Relaxed crystal structures

Rb2Au3 (R-3m), relaxed in r2SCAN:
{"group": "R-3m", "cell": {"a": 15.488, "c": 7.731}, "sites": [["Rb", "18h", 0.0993, 0.9007, 0.26], ["Au", "9d", 0.5, 0, 0.5], ["Au", "18f", 0.306, 0, 0]]}

K3Au5 (P-6m2), relaxed in r2SCAN:
{"group": "P-6m2", "cell": {"a": 5.669, "c": 7.32}, "sites": [["K", "2i", "2/3", "1/3", 0.2454], ["K", "1d", "1/3", "2/3", 0.5], ["Au", "2g", 0, 0, 0.3189], ["Au", "3j", 0.1697, 0.8303, 0]]}

K2Au3 (P3121), relaxed in r2SCAN:
{"group": "P3_121", "cell": {"a": 5.797, "c": 13.863}, "sites": [["K", "6c", 0.9623, 0.2836, 0.038], ["Au", "3a", 0.3988, 0, "1/3"], ["Au", "6c", 0.5039, 0.3085, 0.1701]]}

Cs2Au5 (P63/mmc), relaxed in r2SCAN:
{"group": "P6_3/mmc", "cell": {"a": 5.781, "c": 14.1}, "sites": [["Cs", "4f", "1/3", "2/3", 0.5771], ["Au", "4e", 0, 0, 0.0928], ["Au", "6h", 0.1728, 0.3456, 0.25]]}

K5Au9 (R3m), relaxed in r2SCAN:
{"group": "R3m", "cell": {"a": 5.665, "c": 36.695}, "sites": [["K", "3a", 0, 0, 0.7174], ["K", "3a", 0, 0, 0.6159], ["K", "3a", 0, 0, 0.817], ["K", "3a", 0, 0, 0.516], ["K", "3a", 0, 0, 0.335], ["Au", "3a", 0, 0, 0.0347], ["Au", "3a", 0, 0, 0.9628], ["Au", "3a", 0, 0, 0.1669], ["Au", "9b", 0.168, 0.832, 0.099], ["Au", "9b", 0.1686, 0.8314, 0.9005]]}

K3Au5 (P63/mmc), relaxed in r2SCAN:
{"group": "P6_3/mmc", "cell": {"a": 5.684, "c": 14.53}, "sites": [["K", "4e", 0, 0, 0.1235], ["K", "2d", "1/3", "2/3", 0.75], ["Au", "4f", "1/3", "2/3", 0.1589], ["Au", "6g", 0.5, 0, 0]]}

CsK2Au5 (P63/mmc), relaxed in r2SCAN:
{"group": "P6_3/mmc", "cell": {"a": 5.765, "c": 14.642}, "sites": [["K", "4e", 0, 0, 0.121], ["Cs", "2d", "1/3", "2/3", 0.75], ["Au", "4f", "1/3", "2/3", 0.1584], ["Au", "6g", 0.5, 0, 0]]}

K2Au3 (R-3m), relaxed in r2SCAN:
{"group": "R-3m", "cell": {"a": 5.656, "c": 29.581}, "sites": [["K", "6c", 0, 0, 0.4362], ["K", "6c", 0, 0, 0.2846], ["Au", "3a", 0, 0, 0], ["Au", "6c", 0, 0, 0.0887], ["Au", "9d", 0.5, 0, 0.5]]}

K3Au4 (R-3m), relaxed in r2SCAN:
{"group": "R-3m", "cell": {"a": 5.589, "c": 45.864}, "sites": [["K", "6c", 0, 0, 0.4583], ["K", "6c", 0, 0, 0.247], ["K", "6c", 0, 0, 0.3599], ["Au", "3a", 0, 0, 0], ["Au", "6c", 0, 0, 0.0576], ["Au", "6c", 0, 0, 0.1156], ["Au", "9d", 0.5, 0, 0.5]]}

Rb4Au5 (R-3m), relaxed in PBEsol:
{"group": "R-3m", "cell": {"a": 5.674, "c": 61.271}, "sites": [["Rb", "6c", 0, 0, 0.4676], ["Rb", "6c", 0, 0, 0.2266], ["Rb", "6c", 0, 0, 0.3952], ["Rb", "6c", 0, 0, 0.3125], ["Au", "3a", 0, 0, 0], ["Au", "6c", 0, 0, 0.0433], ["Au", "6c", 0, 0, 0.0864], ["Au", "6c", 0, 0, 0.1295], ["Au", "9d", 0.5, 0, 0.5]]}

RbAu (Pm-3m), relaxed in PBEsol:
{"group": "Pm-3m", "cell": {"a": 4.023}, "sites": [["Rb", "1a", 0, 0, 0], ["Au", "1b", 0.5, 0.5, 0.5]]}

Rb4Au5 (R-3m), relaxed in r2SCAN:
{"group": "R-3m", "cell": {"a": 5.726, "c": 62.1}, "sites": [["Rb", "6c", 0, 0, 0.4677], ["Rb", "6c", 0, 0, 0.2264], ["Rb", "6c", 0, 0, 0.3951], ["Rb", "6c", 0, 0, 0.3124], ["Au", "3a", 0, 0, 0], ["Au", "6c", 0, 0, 0.0431], ["Au", "6c", 0, 0, 0.0861], ["Au", "6c", 0, 0, 0.1292], ["Au", "9d", 0.5, 0, 0.5]]}

Rb4Au5 (Pmmm), relaxed in r2SCAN:
{"group": "Pmmm", "cell": {"a": 5.14, "b": 5.429, "c": 10.475}, "sites": [["Rb", "2t", 0.5, 0.5, 0.1896], ["Rb", "2q", 0, 0, 0.3104], ["Au", "2m", 0, 0.2505, 0], ["Au", "1b", 0.5, 0, 0], ["Au", "2p", 0.5, 0.2511, 0.5]]}

Rb4Au5 (C2/m), relaxed in r2SCAN:
{"group": "C2/m", "cell": {"a": 11.593, "b": 5.41, "c": 10.756, "beta": 117.68}, "sites": [["Rb", "4i", 0.6987, 0, 0.0915], ["Rb", "4i", 0.6768, 0, 0.5954], ["Au", "2a", 0, 0, 0], ["Au", "8j", 0.0119, 0.2494, 0.2475]]}
